Relaxed structures from a DFT study of interstitial F at the intrinsic stacking fault on (111) in Ag (Fm-3m)

They can include metastable forms, forms that only their symmetry keeps from distorting, and reference structures, such as a clean host or a free molecule. Many lattices were held, and may come from another functional. Learned potentials proposed many of the starting structures, and made any amorphous part.

A periodic cell with the fault and a point defect at one site (132 Ag and 1 F atoms), relaxed in r2SCAN:
133
Lattice="8.7106 -5.0291 0 0 10.0582 0 0 0 26.1051" pbc="T T T"
Ag 5.806 -3.351 2.35
Ag 4.353 -0.839 2.35
Ag 0 1.677 2.346
Ag 2.903 1.677 2.346
Ag 5.807 1.678 2.35
Ag 8.709 1.676 2.35
Ag 1.451 4.191 2.346
Ag 7.26 4.19 2.35
Ag 2.904 6.705 2.35
Ag 7.256 -0.837 2.351
Ag 4.357 4.193 2.351
Ag 1.451 9.217 2.351
Ag 7.26 -4.19 4.706
Ag 5.801 -1.675 4.715
Ag 8.709 -1.676 4.705
Ag 1.451 0.837 4.705
Ag 4.353 0.839 4.706
Ag 7.254 0.842 4.715
Ag 8.709 3.347 4.715
Ag 2.904 3.354 4.705
Ag 5.812 3.354 4.715
Ag 1.451 5.866 4.706
Ag 4.359 5.871 4.715
Ag 2.904 8.377 4.715
Ag 4.355 -2.514 7.098
Ag 7.255 -2.512 7.064
Ag 2.902 -0.004 7.064
Ag 5.79 0.009 7.075
Ag 8.706 0.002 7.064
Ag 1.451 2.515 7.063
Ag 4.358 2.517 7.064
Ag 7.258 2.515 7.098
Ag 2.907 5.031 7.064
Ag 5.823 5.038 7.075
Ag 1.451 7.525 7.075
Ag 0 10.054 7.064
Ag 8.709 -3.353 9.422
Ag 7.21 -0.81 9.388
Ag 2.904 1.676 9.422
Ag 1.451 4.192 9.422
Ag 4.403 4.219 9.388
Ag 1.451 9.165 9.388
Ag 5.823 -3.338 9.462
Ag 4.333 -0.831 9.462
Ag 5.79 1.691 9.462
Ag 8.705 1.655 9.462
Ag 7.28 4.198 9.462
Ag 2.908 6.684 9.462
Ag 8.536 -1.576 11.663
Ag 1.451 0.637 11.663
Ag 3.077 3.453 11.663
Ag 5.767 -1.664 11.842
Ag 7.228 0.867 11.842
Ag 8.701 3.312 11.842
Ag 5.846 3.365 11.842
Ag 4.385 5.896 11.842
Ag 2.912 8.342 11.842
Ag 7.28 -4.178 11.857
Ag 4.333 0.851 11.857
Ag 1.451 5.842 11.857
F 1.451 2.515 13.04
Ag 4.385 -0.866 14.239
Ag 7.28 -0.851 14.223
Ag 1.451 -0.813 14.223
Ag 5.846 1.664 14.239
Ag 8.701 1.717 14.239
Ag 4.333 4.178 14.223
Ag 7.228 4.163 14.239
Ag 2.912 6.746 14.239
Ag 5.767 6.694 14.239
Ag 8.536 -3.453 14.418
Ag 3.077 1.576 14.418
Ag 1.451 4.392 14.418
Ag 2.908 -1.654 16.618
Ag 5.823 -1.691 16.618
Ag 7.28 0.831 16.618
Ag 5.79 3.338 16.618
Ag 8.705 3.375 16.618
Ag 4.333 5.86 16.618
Ag 8.709 -1.676 16.658
Ag 1.451 0.837 16.658
Ag 4.403 0.811 16.692
Ag 2.904 3.353 16.658
Ag 7.21 5.84 16.692
Ag 1.451 5.923 16.692
Ag 4.355 -2.514 18.983
Ag 7.255 -2.517 19.017
Ag 2.907 -0.002 19.017
Ag 5.823 -0.009 19.005
Ag 1.451 2.515 19.017
Ag 4.358 2.512 19.017
Ag 7.258 2.515 18.983
Ag 0 5.033 19.017
Ag 2.902 5.033 19.017
Ag 5.79 5.02 19.005
Ag 8.706 5.028 19.017
Ag 1.451 7.562 19.005
Ag 8.709 -3.353 21.375
Ag 1.451 -0.836 21.374
Ag 4.359 -0.842 21.365
Ag 7.26 -0.839 21.374
Ag 2.904 1.676 21.375
Ag 5.812 1.675 21.365
Ag 8.709 1.682 21.365
Ag 1.451 4.192 21.375
Ag 4.353 4.19 21.374
Ag 7.254 4.187 21.365
Ag 2.904 6.711 21.365
Ag 5.801 6.704 21.365
Ag 2.904 -1.676 23.731
Ag 5.806 -1.678 23.731
Ag 1.451 0.839 23.735
Ag 4.357 0.837 23.729
Ag 7.26 0.839 23.731
Ag 0 3.353 23.735
Ag 2.903 3.353 23.735
Ag 5.807 3.351 23.731
Ag 8.709 3.353 23.731
Ag 1.451 5.87 23.729
Ag 4.353 5.868 23.731
Ag 7.256 5.866 23.729
Ag 4.355 -2.514 26.093
Ag 7.257 -2.514 26.093
Ag 2.903 -0.001 26.093
Ag 5.806 0 26.093
Ag 8.709 0.001 26.093
Ag 1.451 2.515 26.093
Ag 4.356 2.515 26.093
Ag 7.258 2.515 26.093
Ag 2.903 5.03 26.093
Ag 5.806 5.029 26.093
Ag 8.709 5.028 26.093
Ag 1.451 7.544 26.093

A periodic cell with the fault and a point defect at one site (132 Ag and 1 F atoms), relaxed in r2SCAN:
133
Lattice="8.7106 -5.0291 0 0 10.0582 0 0 0 26.1051" pbc="T T T"
Ag 7.259 -2.513 -0.002
Ag -0.001 0 0.004
Ag 2.904 -0.001 -0.002
Ag 1.451 2.516 -0.002
Ag 7.257 2.514 -0.002
Ag 5.805 5.028 -0.002
Ag 1.453 7.544 -0.002
Ag 5.807 -3.353 2.359
Ag 1.452 -0.838 2.362
Ag 4.355 -0.839 2.359
Ag 7.259 -0.837 2.359
Ag -0.001 1.678 2.362
Ag 2.902 1.676 2.359
Ag 5.805 1.677 2.359
Ag 1.45 4.193 2.359
Ag 4.354 4.19 2.359
Ag 7.257 4.191 2.362
Ag -0.001 6.707 2.359
Ag 2.904 6.706 2.359
Ag 7.258 -4.191 4.722
Ag 2.904 -1.677 4.724
Ag 5.808 -1.676 4.72
Ag 1.451 0.838 4.722
Ag 4.354 0.838 4.72
Ag 7.258 0.84 4.72
Ag -0.001 3.355 4.724
Ag 2.902 3.353 4.72
Ag 5.805 3.352 4.724
Ag 1.451 5.869 4.72
Ag 4.356 5.867 4.72
Ag -0.001 8.382 4.722
Ag 4.355 -2.514 7.081
Ag 7.256 -2.514 7.086
Ag -0.001 0 7.085
Ag 2.904 0.002 7.086
Ag 5.807 0 7.079
Ag 1.453 2.515 7.086
Ag 4.354 2.515 7.081
Ag 7.259 2.513 7.086
Ag -0.001 5.03 7.081
Ag 2.903 5.029 7.079
Ag 5.806 5.031 7.086
Ag 1.45 7.542 7.086
Ag 1.453 -0.839 9.443
Ag 4.365 -0.837 9.441
Ag 7.253 -0.829 9.441
Ag -0.001 1.679 9.443
Ag 5.802 1.668 9.441
Ag 1.457 4.2 9.441
Ag 4.345 4.192 9.441
Ag 7.256 4.19 9.443
Ag 2.908 6.697 9.441
Ag 5.803 -3.35 9.454
Ag 2.907 1.679 9.454
Ag -0.001 6.701 9.454
Ag 7.26 -4.191 11.806
Ag 2.955 -1.706 11.76
Ag 5.83 -1.681 11.836
Ag 1.45 0.838 11.806
Ag 4.339 0.821 11.836
Ag 7.251 0.861 11.836
Ag 2.88 3.348 11.836
Ag 5.755 3.323 11.76
Ag -0.001 3.413 11.76
Ag 1.458 5.89 11.836
Ag 4.371 5.85 11.836
Ag -0.001 8.384 11.806
Ag 1.652 -0.954 14.042
Ag -0.001 1.909 14.042
Ag 7.057 4.075 14.042
Ag 5.832 -3.367 14.237
Ag 4.405 -0.856 14.224
Ag 7.249 -0.785 14.224
Ag 5.766 1.642 14.224
Ag 2.878 1.662 14.237
Ag 1.461 4.244 14.224
Ag 4.305 4.173 14.224
Ag -0.001 6.735 14.237
Ag 2.944 6.671 14.224
F -0.001 0 15.324
Ag 2.892 -1.67 16.609
Ag 5.794 -1.654 16.615
Ag 4.38 0.838 16.615
Ag 7.245 0.817 16.615
Ag -0.001 3.34 16.609
Ag 2.915 3.375 16.615
Ag 5.818 3.359 16.609
Ag 1.464 5.846 16.615
Ag 4.33 5.867 16.615
Ag 7.114 -4.107 16.782
Ag 1.595 0.922 16.782
Ag -0.001 8.216 16.782
Ag 4.367 -2.521 18.995
Ag 7.266 -2.484 19.036
Ag -0.001 0 19.02
Ag 2.925 -0.022 19.036
Ag 5.807 0 19.002
Ag 1.443 2.545 19.036
Ag 4.342 2.508 18.995
Ag 7.228 2.507 19.036
Ag -0.001 5.044 18.995
Ag 2.903 5.029 19.002
Ag 5.784 5.007 19.036
Ag 1.481 7.536 19.036
Ag 5.807 -3.353 21.378
Ag 1.453 -0.839 21.388
Ag 4.361 -0.844 21.376
Ag 7.26 -0.829 21.376
Ag -0.001 1.679 21.388
Ag 2.902 1.676 21.378
Ag 5.798 1.674 21.376
Ag 1.449 4.2 21.376
Ag 4.348 4.185 21.376
Ag 7.257 4.19 21.388
Ag -0.001 6.707 21.378
Ag 2.911 6.703 21.376
Ag 7.259 -4.191 23.745
Ag 2.907 -1.678 23.742
Ag 5.809 -1.676 23.738
Ag 1.451 0.838 23.745
Ag 4.354 0.836 23.738
Ag 7.257 0.841 23.738
Ag -0.001 3.357 23.742
Ag 2.901 3.353 23.738
Ag 5.803 3.351 23.742
Ag 1.453 5.87 23.738
Ag 4.356 5.865 23.738
Ag -0.001 8.383 23.745
Ag 4.357 -2.516 26.1
Ag 5.807 0 26.101
Ag 4.352 2.514 26.1
Ag -0.001 5.032 26.1
Ag 2.903 5.029 26.101

A periodic cell with the fault and a point defect at one site (132 Ag and 1 F atoms), relaxed in r2SCAN:
133
Lattice="8.7106 -5.0291 0 0 10.0582 0 0 0 26.1051" pbc="T T T"
Ag 4.356 -2.512 0.004
Ag 7.259 -2.517 0.004
Ag 2.903 0.001 0.01
Ag 5.81 -0.002 0
Ag 1.452 2.514 0.01
Ag 4.354 2.514 0.01
Ag 7.257 2.512 0.004
Ag 0.002 5.03 0.004
Ag 2.903 5.033 0
Ag 5.804 5.03 0.004
Ag 8.707 5.028 0
Ag 1.449 7.546 0.004
Ag 5.806 -3.352 2.362
Ag 8.709 -3.353 2.364
Ag 4.356 -0.839 2.364
Ag 7.257 -0.837 2.363
Ag 2.903 1.677 2.364
Ag 5.808 1.676 2.364
Ag 1.451 4.192 2.364
Ag 4.355 4.192 2.364
Ag 7.259 4.192 2.363
Ag -0.001 6.706 2.362
Ag 2.903 6.705 2.363
Ag 1.45 9.219 2.364
Ag 7.258 -4.189 4.722
Ag 5.805 -1.677 4.722
Ag 8.707 -1.674 4.721
Ag 1.452 0.839 4.72
Ag 4.354 0.839 4.72
Ag 7.258 0.84 4.722
Ag 2.903 3.352 4.72
Ag 5.809 3.355 4.721
Ag 1.45 5.867 4.722
Ag 4.356 5.867 4.722
Ag 0.001 8.381 4.722
Ag 2.903 8.379 4.721
Ag 8.709 -5.029 7.081
Ag 7.252 -2.509 7.084
Ag 2.903 -0.004 7.074
Ag 5.807 0 7.081
Ag 8.702 0.003 7.084
Ag 1.447 2.517 7.074
Ag 4.359 2.517 7.074
Ag 7.264 2.52 7.084
Ag 2.903 5.03 7.081
Ag 5.814 5.032 7.084
Ag 1.453 7.536 7.084
Ag 4.353 7.536 7.084
Ag 8.695 -3.343 9.428
Ag 4.354 -0.856 9.428
Ag 2.903 1.677 9.419
Ag 5.822 1.686 9.428
Ag 1.435 4.2 9.428
Ag 4.37 4.2 9.428
Ag 1.452 9.202 9.428
Ag 5.806 -3.352 9.452
Ag 7.256 -0.836 9.46
Ag 7.261 4.193 9.46
Ag -0.001 6.706 9.452
Ag 2.903 6.703 9.46
Ag 1.382 0.799 11.722
Ag 4.424 0.799 11.722
Ag 2.903 3.433 11.722
Ag 2.903 -1.654 11.842
Ag 5.827 -1.687 11.828
Ag 7.278 0.826 11.828
Ag 0.019 3.342 11.842
Ag 5.787 3.342 11.842
Ag 8.69 3.342 11.828
Ag 1.452 5.89 11.828
Ag 4.354 5.89 11.828
Ag 7.239 5.855 11.828
Ag 2.903 1.677 13.764
Ag 5.806 -3.352 14.193
Ag 8.706 -3.37 14.219
Ag 7.281 -0.851 14.219
Ag 4.372 -0.832 14.219
Ag 5.81 1.659 14.219
Ag 1.465 4.203 14.219
Ag 4.341 4.203 14.219
Ag 7.236 4.178 14.219
Ag -0.001 6.706 14.193
Ag 2.903 6.732 14.219
Ag 1.434 9.226 14.219
F 2.903 1.677 15.943
Ag 5.883 -1.736 16.603
Ag 2.903 -1.629 16.614
Ag 7.348 0.802 16.603
Ag 0.04 3.33 16.614
Ag 5.766 3.33 16.614
Ag 8.633 3.293 16.603
Ag 7.168 5.831 16.603
Ag 1.437 5.964 16.603
Ag 4.368 5.964 16.603
Ag 1.146 0.662 16.791
Ag 4.66 0.662 16.791
Ag 2.903 3.706 16.791
Ag 4.365 -2.476 18.993
Ag 7.286 -2.542 18.993
Ag 2.903 0.007 19.032
Ag 1.456 2.512 19.032
Ag 4.349 2.512 19.032
Ag 7.23 2.487 18.993
Ag 0.037 5.019 18.993
Ag 5.768 5.019 18.993
Ag 1.441 7.582 18.993
Ag 5.876 -0.04 19.104
Ag 8.64 4.989 19.104
Ag 2.903 5.11 19.104
Ag 5.806 -3.352 21.354
Ag 8.707 -3.356 21.402
Ag 7.285 -0.853 21.395
Ag 4.36 -0.839 21.402
Ag 2.903 1.677 21.392
Ag 5.81 1.673 21.402
Ag 1.453 4.196 21.402
Ag 4.353 4.196 21.402
Ag 7.232 4.176 21.395
Ag -0.001 6.706 21.354
Ag 2.903 6.736 21.395
Ag 1.446 9.219 21.402
Ag 5.811 -1.681 23.744
Ag 7.265 0.837 23.744
Ag 8.705 3.348 23.744
Ag 1.449 5.874 23.744
Ag 4.357 5.874 23.744
Ag 7.251 5.866 23.744
Ag 2.903 -1.671 23.757
Ag 1.451 0.839 23.755
Ag 4.354 0.839 23.755
Ag 0.004 3.351 23.757
Ag 2.903 3.353 23.755
Ag 5.802 3.351 23.757

A periodic cell with the fault and a point defect at one site (132 Ag and 1 F atoms), relaxed in r2SCAN:
133
Lattice="8.7106 -5.0291 0 0 10.0582 0 0 0 26.1051" pbc="T T T"
Ag 4.355 -2.512 0.008
Ag 7.259 -2.516 0.008
Ag 2.903 0.001 0.013
Ag 5.809 -0.001 0.01
Ag 1.451 2.515 0.013
Ag 4.354 2.515 0.013
Ag 7.257 2.513 0.008
Ag 0.001 5.03 0.008
Ag 2.903 5.033 0.01
Ag 5.804 5.03 0.008
Ag 8.707 5.028 0.01
Ag 1.45 7.546 0.008
Ag 5.806 -3.352 2.369
Ag 8.709 -3.353 2.371
Ag 4.356 -0.838 2.371
Ag 7.259 -0.839 2.369
Ag 2.903 1.677 2.375
Ag 5.807 1.676 2.371
Ag 8.71 1.677 2.369
Ag 1.451 4.193 2.371
Ag 4.354 4.193 2.371
Ag 7.256 4.19 2.369
Ag 2.903 6.708 2.369
Ag 1.45 9.22 2.371
Ag 2.903 -1.675 4.731
Ag 5.807 -1.676 4.73
Ag 1.45 0.838 4.733
Ag 4.355 0.838 4.733
Ag 7.259 0.838 4.73
Ag -0.001 3.353 4.731
Ag 2.903 3.354 4.733
Ag 5.806 3.353 4.731
Ag 8.709 3.353 4.73
Ag 1.451 5.869 4.73
Ag 4.354 5.869 4.73
Ag 7.257 5.867 4.73
Ag 4.355 -2.513 7.091
Ag 7.258 -2.515 7.091
Ag 2.903 0.001 7.093
Ag 5.807 0 7.092
Ag 1.451 2.515 7.093
Ag 4.354 2.515 7.093
Ag 7.258 2.514 7.091
Ag 0 5.03 7.091
Ag 2.903 5.031 7.092
Ag 5.805 5.03 7.091
Ag 8.709 5.029 7.092
Ag 1.45 7.545 7.091
Ag 7.258 -0.838 9.448
Ag 7.258 4.191 9.448
Ag 2.903 6.706 9.448
Ag 5.806 -3.352 9.452
Ag 8.709 -3.353 9.454
Ag 1.45 -0.838 9.454
Ag 4.355 -0.838 9.454
Ag 2.903 1.677 9.456
Ag 5.807 1.676 9.454
Ag 8.71 1.677 9.452
Ag 1.451 4.192 9.454
Ag 4.354 4.192 9.454
Ag 5.811 -1.677 11.817
Ag 8.707 -1.674 11.809
Ag 1.45 0.838 11.822
Ag 4.355 0.838 11.822
Ag 7.262 0.835 11.817
Ag 2.903 3.354 11.822
Ag 5.809 3.355 11.809
Ag 8.704 3.352 11.817
Ag 1.452 5.873 11.817
Ag 4.353 5.873 11.817
Ag 7.254 5.864 11.817
Ag 2.903 8.379 11.809
Ag 5.806 -3.352 14.195
Ag 8.686 -3.332 14.167
Ag 4.348 -0.868 14.167
Ag 7.248 -0.832 14.205
Ag 2.903 1.677 14.208
Ag 5.829 1.697 14.167
Ag 8.71 1.677 14.195
Ag 1.421 4.201 14.167
Ag 4.384 4.201 14.167
Ag 7.267 4.197 14.205
Ag 2.903 6.695 14.205
Ag 1.457 9.19 14.167
Ag 1.268 0.733 16.432
Ag 4.537 0.733 16.432
Ag 2.903 3.564 16.432
Ag 2.903 -1.657 16.599
Ag 5.832 -1.707 16.594
Ag 7.298 0.832 16.594
Ag 0.015 3.344 16.599
Ag 5.79 3.344 16.599
Ag 8.683 3.322 16.594
Ag 1.437 5.906 16.594
Ag 4.368 5.906 16.594
Ag 7.218 5.861 16.594
F 2.903 1.677 17.777
Ag 7.224 -2.511 18.984
Ag 0.011 0.007 18.984
Ag 5.795 0.007 18.984
Ag 8.69 0.028 18.984
Ag 7.291 2.518 18.984
Ag 2.903 5.016 18.984
Ag 5.826 5.057 18.984
Ag 1.437 7.513 18.984
Ag 4.368 7.513 18.984
Ag 2.903 -0.195 19.155
Ag 1.281 2.613 19.155
Ag 4.524 2.613 19.155
Ag 5.806 -3.352 21.378
Ag 8.687 -3.373 21.412
Ag 4.384 -0.847 21.412
Ag 7.269 -0.844 21.37
Ag 2.903 1.677 21.384
Ag 5.829 1.656 21.412
Ag 8.71 1.677 21.378
Ag 1.457 4.222 21.412
Ag 4.348 4.222 21.412
Ag 7.246 4.185 21.37
Ag 2.903 6.719 21.37
Ag 1.421 9.211 21.412
Ag 2.903 -1.675 23.753
Ag 5.815 -1.679 23.751
Ag 1.45 0.838 23.76
Ag 4.355 0.838 23.76
Ag 7.265 0.832 23.751
Ag 0 3.353 23.753
Ag 2.903 3.354 23.76
Ag 5.806 3.353 23.753
Ag 8.701 3.35 23.751
Ag 1.453 5.877 23.751
Ag 4.352 5.877 23.751
Ag 7.251 5.862 23.751

A periodic cell with the fault and a point defect at one site (132 Ag and 1 F atoms), relaxed in r2SCAN:
133
Lattice="8.7106 -5.0291 0 0 10.0582 0 0 0 26.1051" pbc="T T T"
F 1.452 0.838 1.176
Ag 4.342 -0.831 2.369
Ag 7.237 -0.81 2.371
Ag 8.697 1.643 2.371
Ag 5.843 1.681 2.371
Ag 1.452 4.175 2.369
Ag 4.378 4.219 2.371
Ag 7.273 4.198 2.369
Ag 2.918 6.672 2.371
Ag 5.772 6.71 2.371
Ag 8.537 -3.252 2.54
Ag 3.078 1.777 2.54
Ag 1.452 9.018 2.54
Ag 2.933 -1.687 4.798
Ag 5.818 -1.683 4.756
Ag 1.452 0.838 4.768
Ag 4.379 0.817 4.798
Ag 7.259 0.838 4.765
Ag 5.797 3.346 4.756
Ag 8.681 3.343 4.798
Ag 0.007 3.383 4.798
Ag 2.898 3.383 4.798
Ag 7.236 5.846 4.798
Ag 1.452 5.879 4.756
Ag 4.356 5.867 4.765
Ag 4.364 -2.518 7.138
Ag 7.259 -2.515 7.139
Ag 2.905 -0.001 7.145
Ag 5.814 -0.006 7.138
Ag 1.452 2.515 7.145
Ag 4.355 2.514 7.139
Ag 7.251 2.512 7.138
Ag 0.002 5.037 7.138
Ag 2.902 5.037 7.138
Ag 5.801 5.023 7.138
Ag 1.452 7.543 7.139
Ag -0.001 10.057 7.145
Ag 1.452 -0.838 9.503
Ag 4.358 -0.84 9.501
Ag 7.261 -0.838 9.499
Ag 0.001 1.676 9.503
Ag 2.903 1.676 9.503
Ag 5.807 1.675 9.499
Ag 1.452 4.193 9.501
Ag 4.354 4.191 9.499
Ag 7.257 4.189 9.501
Ag -0.001 6.706 9.499
Ag 2.905 6.706 9.499
Ag 5.808 6.704 9.499
Ag 2.905 -1.678 11.865
Ag 5.809 -1.677 11.864
Ag 1.452 0.838 11.869
Ag 4.357 0.837 11.865
Ag 7.259 0.838 11.864
Ag 0 3.354 11.865
Ag 2.904 3.354 11.865
Ag 5.806 3.352 11.864
Ag 1.452 5.868 11.864
Ag 4.356 5.867 11.864
Ag 7.258 5.867 11.865
Ag -0.001 8.381 11.865
Ag 5.807 -3.353 14.233
Ag 8.71 -3.352 14.233
Ag 4.355 -0.838 14.233
Ag 7.259 -0.838 14.233
Ag 2.905 1.677 14.233
Ag 5.808 1.676 14.233
Ag 1.452 4.19 14.233
Ag 4.356 4.191 14.233
Ag 7.259 4.191 14.233
Ag 0 6.704 14.233
Ag 2.904 6.704 14.233
Ag 1.452 9.218 14.233
Ag 7.258 -4.191 16.597
Ag 5.807 -1.676 16.598
Ag 1.452 0.838 16.594
Ag 4.357 0.838 16.597
Ag 7.259 0.838 16.598
Ag -0.001 3.353 16.597
Ag 2.905 3.353 16.597
Ag 5.808 3.353 16.598
Ag 1.452 5.866 16.598
Ag 4.356 5.867 16.598
Ag 0 8.38 16.597
Ag 2.904 8.38 16.597
Ag 7.257 -2.514 18.957
Ag 0.001 0 18.956
Ag 2.903 0 18.956
Ag 5.807 0.001 18.959
Ag 1.452 2.514 18.956
Ag 4.358 2.515 18.957
Ag 7.26 2.514 18.959
Ag -0.001 5.028 18.959
Ag 2.905 5.028 18.959
Ag 5.808 5.03 18.959
Ag 1.452 7.541 18.957
Ag 4.354 7.543 18.959
Ag 5.801 -3.347 21.32
Ag 1.452 -0.839 21.313
Ag 4.356 -0.839 21.319
Ag 7.251 -0.836 21.32
Ag 0 1.676 21.313
Ag 2.904 1.676 21.313
Ag 5.814 1.682 21.32
Ag 1.452 4.19 21.319
Ag 4.364 4.193 21.32
Ag 7.259 4.191 21.319
Ag 0.002 6.697 21.32
Ag 2.902 6.697 21.32
Ag 7.236 -4.171 23.66
Ag 5.797 -1.671 23.701
Ag 8.682 -1.667 23.66
Ag 1.452 0.838 23.692
Ag 7.259 0.838 23.693
Ag 4.379 0.859 23.66
Ag 2.933 3.362 23.66
Ag 5.818 3.358 23.701
Ag 1.452 5.855 23.701
Ag 4.356 5.867 23.693
Ag 0.007 8.351 23.66
Ag 2.897 8.351 23.66
Ag 3.08 -0.102 25.919
Ag 1.452 2.717 25.919
Ag 8.535 4.927 25.919
Ag 7.274 -2.523 26.089
Ag 5.844 -0.006 26.087
Ag 8.697 0.034 26.087
Ag 4.341 2.506 26.089
Ag 7.236 2.485 26.087
Ag 5.771 5.023 26.087
Ag 2.917 5.063 26.087
Ag 4.379 7.514 26.087
Ag 1.452 7.56 26.089

A periodic cell with the fault and a point defect at one site (132 Ag and 1 F atoms), relaxed in r2SCAN:
133
Lattice="8.7106 -5.0291 0 0 10.0582 0 0 0 26.1051" pbc="T T T"
F 2.904 1.676 0.667
Ag 5.808 -3.353 2.394
Ag 4.353 -0.841 2.374
Ag 7.25 -0.833 2.37
Ag -0.001 1.68 2.374
Ag 5.809 1.68 2.374
Ag 1.448 4.19 2.374
Ag 4.36 4.19 2.374
Ag 7.269 4.196 2.37
Ag 0.001 6.705 2.394
Ag 2.904 6.694 2.37
Ag 1.455 9.217 2.374
Ag 2.904 1.676 2.843
Ag 2.904 -1.66 4.742
Ag 0.015 3.345 4.742
Ag 5.794 3.345 4.742
Ag 5.828 -1.687 4.755
Ag 7.279 0.826 4.755
Ag 8.691 3.342 4.755
Ag 1.453 5.89 4.755
Ag 4.355 5.89 4.755
Ag 7.24 5.855 4.755
Ag 1.38 0.796 4.873
Ag 4.429 0.796 4.873
Ag 2.904 3.437 4.873
Ag 4.359 -2.501 7.12
Ag 7.27 -2.524 7.12
Ag 7.25 2.505 7.12
Ag 0.014 5.025 7.12
Ag 5.795 5.025 7.12
Ag 1.449 7.557 7.12
Ag 2.904 -0.005 7.167
Ag 5.836 -0.016 7.162
Ag 1.448 2.517 7.167
Ag 4.361 2.517 7.167
Ag 8.683 5.013 7.162
Ag 2.904 5.062 7.162
Ag 5.808 -3.353 9.482
Ag 8.707 -3.357 9.507
Ag 4.362 -0.84 9.507
Ag 7.273 -0.846 9.498
Ag 2.904 1.676 9.515
Ag 5.812 1.672 9.507
Ag 1.454 4.197 9.507
Ag 4.354 4.197 9.507
Ag 7.246 4.183 9.498
Ag 0.001 6.705 9.482
Ag 2.904 6.721 9.498
Ag 1.446 9.219 9.507
Ag 2.904 -1.675 11.866
Ag 5.811 -1.68 11.86
Ag 1.451 0.837 11.87
Ag 4.358 0.837 11.87
Ag 7.264 0.837 11.86
Ag 8.708 3.349 11.86
Ag 0.002 3.352 11.866
Ag 2.904 3.355 11.87
Ag 5.807 3.352 11.866
Ag 1.451 5.872 11.86
Ag 4.357 5.872 11.86
Ag 7.255 5.866 11.86
Ag 5.808 -3.353 14.231
Ag 8.709 -3.352 14.23
Ag 4.356 -0.841 14.23
Ag 7.258 -0.837 14.231
Ag 2.904 1.676 14.231
Ag 5.81 1.677 14.23
Ag 1.45 4.193 14.23
Ag 4.358 4.193 14.23
Ag 7.261 4.192 14.231
Ag 0.001 6.705 14.231
Ag 2.904 6.704 14.231
Ag 1.452 9.217 14.23
Ag 7.26 -4.189 16.594
Ag 5.806 -1.677 16.594
Ag 8.709 -1.675 16.597
Ag 1.453 0.838 16.589
Ag 4.356 0.838 16.589
Ag 7.26 0.84 16.594
Ag 2.904 3.352 16.589
Ag 5.81 3.354 16.597
Ag 1.451 5.866 16.594
Ag 4.358 5.866 16.594
Ag 0.002 8.381 16.594
Ag 2.904 8.379 16.597
Ag 0.004 0.002 18.945
Ag 2.904 0.001 18.948
Ag 5.804 0.002 18.945
Ag 1.453 2.514 18.948
Ag 4.355 2.514 18.948
Ag 2.904 5.025 18.945
Ag 7.254 -2.514 18.956
Ag 8.708 0.004 18.956
Ag 7.265 2.515 18.956
Ag 5.811 5.033 18.956
Ag 1.45 7.539 18.956
Ag 4.358 7.539 18.956
Ag 5.808 -3.353 21.342
Ag 8.709 -3.349 21.301
Ag 4.354 -0.843 21.301
Ag 7.234 -0.824 21.306
Ag 2.904 1.676 21.312
Ag 5.811 1.68 21.301
Ag 1.448 4.191 21.301
Ag 4.361 4.191 21.301
Ag 7.285 4.205 21.306
Ag 0.001 6.705 21.342
Ag 2.904 6.676 21.306
Ag 1.455 9.216 21.301
Ag 8.643 -1.637 23.6
Ag 5.877 3.392 23.6
Ag 2.904 8.302 23.6
Ag 7.285 -4.165 23.703
Ag 5.772 -1.667 23.703
Ag 1.457 0.841 23.671
Ag 4.352 0.841 23.671
Ag 7.234 0.864 23.703
Ag 2.904 3.348 23.671
Ag 1.443 5.832 23.703
Ag 4.366 5.832 23.703
Ag 0.036 8.391 23.703
Ag 2.904 -0.346 25.912
Ag 1.153 2.688 25.912
Ag 4.656 2.688 25.912
Ag 7.173 -2.484 26.094
Ag 0.034 0.019 26.085
Ag 5.775 0.019 26.085
Ag 8.642 0.059 26.094
Ag 7.346 2.545 26.094
Ag 2.904 4.991 26.085
Ag 5.877 5.088 26.094
Ag 1.436 7.454 26.094
Ag 4.373 7.454 26.094
